Relaxed crystal structures

Co47Ga16Sb (Fmm2), relaxed in r2SCAN:
{"group": "Fmm2", "cell": {"a": 11.388, "b": 16.167, "c": 16.162}, "sites": [["Co", "4a", 0, 0, 0], ["Co", "8b", 0.25, 0.25, 0.25], ["Co", "8c", 0, 0.125, 0.1279], ["Co", "8c", 0, 0.1271, 0.6306], ["Co", "8c", 0, 0.2498, 0.0005], ["Co", "8d", 0.1205, 0, 0.1254], ["Co", "8d", 0.1275, 0, 0.8734], ["Co", "8d", 0.1294, 0, 0.3744], ["Co", "8d", 0.1307, 0, 0.6299], ["Co", "8d", 0.2479, 0, 0.2509], ["Co", "16e", 0.1207, 0.1256, 0.003], ["Co", "16e", 0.1219, 0.2491, 0.1246], ["Co", "16e", 0.1255, 0.1283, 0.5026], ["Co", "16e", 0.1281, 0.1255, 0.253], ["Co", "16e", 0.1283, 0.2494, 0.8744], ["Co", "16e", 0.1294, 0.1242, 0.7534], ["Co", "16e", 0.2495, 0.1252, 0.8777], ["Ga", "4a", 0, 0, 0.2505], ["Ga", "4a", 0, 0, 0.7482], ["Ga", "8b", 0.25, 0.25, 0.499], ["Ga", "8c", 0, 0.1249, 0.8782], ["Ga", "8c", 0, 0.1282, 0.3765], ["Ga", "8c", 0, 0.2483, 0.7482], ["Ga", "8d", 0.2426, 0, 0.9989], ["Ga", "16e", 0.2498, 0.1257, 0.6286], ["Sb", "4a", 0, 0, 0.5068]]}

VCo47Ga16 (Fmm2), relaxed in r2SCAN:
{"group": "Fmm2", "cell": {"a": 10.116, "b": 16.617, "c": 17.554}, "sites": [["V", "4a", 0, 0, 0], ["Co", "4a", 0, 0, 0.4975], ["Co", "8b", 0.25, 0.25, 0.2461], ["Co", "8c", 0, 0.1236, 0.1632], ["Co", "8c", 0, 0.1258, 0.664], ["Co", "8c", 0, 0.2492, 0.5004], ["Co", "8d", 0.1214, 0, 0.6223], ["Co", "8d", 0.125, 0, 0.3711], ["Co", "8d", 0.1258, 0, 0.1223], ["Co", "8d", 0.127, 0, 0.8695], ["Co", "8d", 0.2497, 0, 0.747], ["Co", "16e", 0.1233, 0.1249, 0.5394], ["Co", "16e", 0.1243, 0.1265, 0.0391], ["Co", "16e", 0.124, 0.2495, 0.6218], ["Co", "16e", 0.1258, 0.1266, 0.7887], ["Co", "16e", 0.1269, 0.2492, 0.3718], ["Co", "16e", 0.1277, 0.1251, 0.2899], ["Co", "16e", 0.2485, 0.1235, 0.9127], ["Ga", "4a", 0, 0, 0.2455], ["Ga", "4a", 0, 0, 0.745], ["Ga", "8b", 0.25, 0.25, 0.4948], ["Ga", "8c", 0, 0.1256, 0.415], ["Ga", "8c", 0, 0.1269, 0.9133], ["Ga", "8c", 0, 0.2484, 0.2488], ["Ga", "8d", 0.2453, 0, 0.4995], ["Ga", "16e", 0.2498, 0.1245, 0.6629]]}

NbCo47Ga16 (Fmm2), relaxed in r2SCAN:
{"group": "Fmm2", "cell": {"a": 11.382, "b": 16.16, "c": 16.175}, "sites": [["Nb", "4a", 0, 0, 0], ["Co", "4a", 0, 0, 0.4988], ["Co", "8b", 0.25, 0.25, 0.2488], ["Co", "8c", 0, 0.1249, 0.6265], ["Co", "8c", 0, 0.1269, 0.1285], ["Co", "8c", 0, 0.2492, 0.4988], ["Co", "8d", 0.121, 0, 0.6236], ["Co", "8d", 0.125, 0, 0.1268], ["Co", "8d", 0.128, 0, 0.3731], ["Co", "8d", 0.1301, 0, 0.871], ["Co", "8d", 0.2494, 0, 0.7489], ["Co", "16e", 0.1214, 0.125, 0.502], ["Co", "16e", 0.1217, 0.2495, 0.6237], ["Co", "16e", 0.1248, 0.1283, 0.0024], ["Co", "16e", 0.1282, 0.125, 0.2523], ["Co", "16e", 0.1284, 0.1252, 0.7516], ["Co", "16e", 0.1284, 0.2497, 0.3732], ["Co", "16e", 0.2497, 0.1252, 0.3763], ["Ga", "4a", 0, 0, 0.2479], ["Ga", "4a", 0, 0, 0.7483], ["Ga", "8b", 0.25, 0.25, 0.4979], ["Ga", "8c", 0, 0.125, 0.3776], ["Ga", "8c", 0, 0.1257, 0.8772], ["Ga", "8c", 0, 0.2499, 0.7482], ["Ga", "8d", 0.2493, 0, 0.498], ["Ga", "16e", 0.2496, 0.1248, 0.1274]]}

Co47Ga16Bi (Fmm2), relaxed in r2SCAN:
{"group": "Fmm2", "cell": {"a": 11.413, "b": 16.205, "c": 16.191}, "sites": [["Co", "4a", 0, 0, 0], ["Co", "8b", 0.25, 0.25, 0.25], ["Co", "8c", 0, 0.1248, 0.1279], ["Co", "8c", 0, 0.1282, 0.6318], ["Co", "8c", 0, 0.2495, 0.0004], ["Co", "8d", 0.1203, 0, 0.1255], ["Co", "8d", 0.1271, 0, 0.8731], ["Co", "8d", 0.1313, 0, 0.3728], ["Co", "8d", 0.134, 0, 0.6324], ["Co", "8d", 0.2475, 0, 0.2511], ["Co", "16e", 0.1203, 0.1257, 0.0028], ["Co", "16e", 0.1217, 0.2488, 0.1247], ["Co", "16e", 0.1281, 0.1256, 0.2528], ["Co", "16e", 0.1275, 0.1306, 0.5023], ["Co", "16e", 0.1285, 0.2493, 0.8742], ["Co", "16e", 0.1297, 0.1242, 0.7535], ["Co", "16e", 0.2494, 0.1253, 0.8776], ["Ga", "4a", 0, 0, 0.2503], ["Ga", "4a", 0, 0, 0.7482], ["Ga", "8b", 0.25, 0.25, 0.4989], ["Ga", "8c", 0, 0.1249, 0.8781], ["Ga", "8c", 0, 0.1289, 0.3759], ["Ga", "8c", 0, 0.2482, 0.7483], ["Ga", "8d", 0.2407, 0, 0.9987], ["Ga", "16e", 0.25, 0.1261, 0.1285], ["Bi", "4a", 0, 0, 0.5078]]}

ScCo47Ga16 (Fmm2), relaxed in r2SCAN:
{"group": "Fmm2", "cell": {"a": 11.384, "b": 16.159, "c": 16.177}, "sites": [["Sc", "4a", 0, 0, 0], ["Co", "4a", 0, 0, 0.4993], ["Co", "8b", 0.25, 0.25, 0.2491], ["Co", "8c", 0, 0.1248, 0.6268], ["Co", "8c", 0, 0.1263, 0.1281], ["Co", "8c", 0, 0.2494, 0.499], ["Co", "8d", 0.1211, 0, 0.6241], ["Co", "8d", 0.1257, 0, 0.1289], ["Co", "8d", 0.1278, 0, 0.3738], ["Co", "8d", 0.133, 0, 0.8699], ["Co", "8d", 0.2496, 0, 0.7488], ["Co", "16e", 0.1214, 0.125, 0.5024], ["Co", "16e", 0.1215, 0.2495, 0.6241], ["Co", "16e", 0.1258, 0.1295, 0.0025], ["Co", "16e", 0.1284, 0.1249, 0.2527], ["Co", "16e", 0.1284, 0.2498, 0.3735], ["Co", "16e", 0.1285, 0.1253, 0.7517], ["Co", "16e", 0.2497, 0.1253, 0.3768], ["Ga", "4a", 0, 0, 0.2491], ["Ga", "4a", 0, 0, 0.7487], ["Ga", "8b", 0.25, 0.25, 0.4982], ["Ga", "8c", 0, 0.125, 0.378], ["Ga", "8c", 0, 0.1253, 0.8774], ["Ga", "8c", 0, 0.25, 0.2485], ["Ga", "8d", 0.2495, 0, 0.4986], ["Ga", "16e", 0.2496, 0.1251, 0.1277]]}

Co47Ga16Sn (Fmm2), relaxed in r2SCAN:
{"group": "Fmm2", "cell": {"a": 11.399, "b": 16.16, "c": 16.168}, "sites": [["Co", "4a", 0, 0, 0], ["Co", "8b", 0.25, 0.25, 0.2495], ["Co", "8c", 0, 0.1248, 0.1276], ["Co", "8c", 0, 0.1261, 0.6285], ["Co", "8c", 0, 0.2497, 0.9997], ["Co", "8d", 0.121, 0, 0.1251], ["Co", "8d", 0.1273, 0, 0.8737], ["Co", "8d", 0.1294, 0, 0.6305], ["Co", "8d", 0.1315, 0, 0.3725], ["Co", "8d", 0.2483, 0, 0.2505], ["Co", "16e", 0.121, 0.1254, 0.0031], ["Co", "16e", 0.1214, 0.2496, 0.1246], ["Co", "16e", 0.1272, 0.129, 0.5024], ["Co", "16e", 0.1281, 0.1254, 0.2529], ["Co", "16e", 0.1286, 0.1246, 0.7531], ["Co", "16e", 0.1285, 0.2498, 0.874], ["Co", "16e", 0.2491, 0.1254, 0.8772], ["Ga", "4a", 0, 0, 0.2498], ["Ga", "4a", 0, 0, 0.749], ["Ga", "8b", 0.25, 0.25, 0.4989], ["Ga", "8c", 0, 0.1251, 0.8784], ["Ga", "8c", 0, 0.1271, 0.3771], ["Ga", "8c", 0, 0.2494, 0.7488], ["Ga", "8d", 0.2445, 0, 0.9988], ["Ga", "16e", 0.2493, 0.1256, 0.1286], ["Sn", "4a", 0, 0, 0.5038]]}

TaCo47Ga16 (Fmm2), relaxed in r2SCAN:
{"group": "Fmm2", "cell": {"a": 11.382, "b": 16.155, "c": 16.167}, "sites": [["Ta", "4a", 0, 0, 0], ["Co", "4a", 0, 0, 0.4984], ["Co", "8b", 0.25, 0.25, 0.2483], ["Co", "8c", 0, 0.125, 0.626], ["Co", "8c", 0, 0.1267, 0.1279], ["Co", "8c", 0, 0.2491, 0.4983], ["Co", "8d", 0.121, 0, 0.6232], ["Co", "8d", 0.1252, 0, 0.1263], ["Co", "8d", 0.1281, 0, 0.3727], ["Co", "8d", 0.1297, 0, 0.8712], ["Co", "8d", 0.2493, 0, 0.7487], ["Co", "16e", 0.1215, 0.125, 0.5016], ["Co", "16e", 0.1218, 0.2496, 0.6232], ["Co", "16e", 0.1247, 0.128, 0.002], ["Co", "16e", 0.1281, 0.125, 0.2518], ["Co", "16e", 0.1283, 0.1252, 0.7513], ["Co", "16e", 0.1284, 0.2498, 0.3728], ["Co", "16e", 0.2496, 0.1252, 0.3757], ["Ga", "4a", 0, 0, 0.2475], ["Ga", "4a", 0, 0, 0.748], ["Ga", "8b", 0.25, 0.25, 0.4974], ["Ga", "8c", 0, 0.1249, 0.3772], ["Ga", "8c", 0, 0.1257, 0.8768], ["Ga", "8c", 0, 0.25, 0.2476], ["Ga", "8d", 0.249, 0, 0.4976], ["Ga", "16e", 0.2497, 0.1249, 0.1271]]}

Co47PdGa16 (Fmm2), relaxed in r2SCAN:
{"group": "Fmm2", "cell": {"a": 10.033, "b": 16.638, "c": 17.669}, "sites": [["Co", "4a", 0, 0, 0], ["Co", "8b", 0.25, 0.25, 0.2488], ["Co", "8c", 0, 0.1236, 0.835], ["Co", "8c", 0, 0.1252, 0.3342], ["Co", "8c", 0, 0.2497, 0.501], ["Co", "8d", 0.1256, 0, 0.1268], ["Co", "8d", 0.1259, 0, 0.8776], ["Co", "8d", 0.1265, 0, 0.3737], ["Co", "8d", 0.1298, 0, 0.6319], ["Co", "8d", 0.2481, 0, 0.251], ["Co", "16e", 0.1223, 0.1249, 0.9578], ["Co", "16e", 0.1241, 0.2498, 0.8761], ["Co", "16e", 0.125, 0.1247, 0.7092], ["Co", "16e", 0.1259, 0.2499, 0.1262], ["Co", "16e", 0.1273, 0.1248, 0.2079], ["Co", "16e", 0.1276, 0.1284, 0.4562], ["Co", "16e", 0.2499, 0.1247, 0.5839], ["Pd", "4a", 0, 0, 0.5022], ["Ga", "4a", 0, 0, 0.2486], ["Ga", "4a", 0, 0, 0.7534], ["Ga", "8b", 0.25, 0.25, 0.4997], ["Ga", "8c", 0, 0.1243, 0.0837], ["Ga", "8c", 0, 0.1259, 0.583], ["Ga", "8c", 0, 0.2499, 0.2531], ["Ga", "8d", 0.2468, 0, 0.0031], ["Ga", "16e", 0.2492, 0.1256, 0.3332]]}

Co47NiGa16 (Fmm2), relaxed in r2SCAN:
{"group": "Fmm2", "cell": {"a": 10, "b": 16.588, "c": 17.633}, "sites": [["Co", "4a", 0, 0, 0], ["Co", "8b", 0.25, 0.25, 0.2487], ["Co", "8c", 0, 0.1237, 0.8344], ["Co", "8c", 0, 0.1254, 0.3334], ["Co", "8c", 0, 0.2489, 0.5006], ["Co", "8d", 0.1229, 0, 0.3757], ["Co", "8d", 0.1256, 0, 0.6285], ["Co", "8d", 0.1268, 0, 0.1261], ["Co", "8d", 0.1266, 0, 0.8776], ["Co", "8d", 0.2487, 0, 0.2505], ["Co", "16e", 0.1229, 0.1245, 0.9579], ["Co", "16e", 0.1239, 0.2499, 0.3759], ["Co", "16e", 0.1252, 0.1242, 0.7082], ["Co", "16e", 0.1254, 0.1261, 0.4564], ["Co", "16e", 0.1253, 0.2487, 0.6255], ["Co", "16e", 0.1273, 0.125, 0.2077], ["Co", "16e", 0.2497, 0.125, 0.0834], ["Ni", "4a", 0, 0, 0.4993], ["Ga", "4a", 0, 0, 0.2483], ["Ga", "4a", 0, 0, 0.7528], ["Ga", "8b", 0.25, 0.25, 0.4989], ["Ga", "8c", 0, 0.122, 0.58], ["Ga", "8c", 0, 0.1247, 0.0838], ["Ga", "8c", 0, 0.2496, 0.7525], ["Ga", "8d", 0.2477, 0, 0.5029], ["Ga", "16e", 0.2489, 0.1253, 0.3333]]}
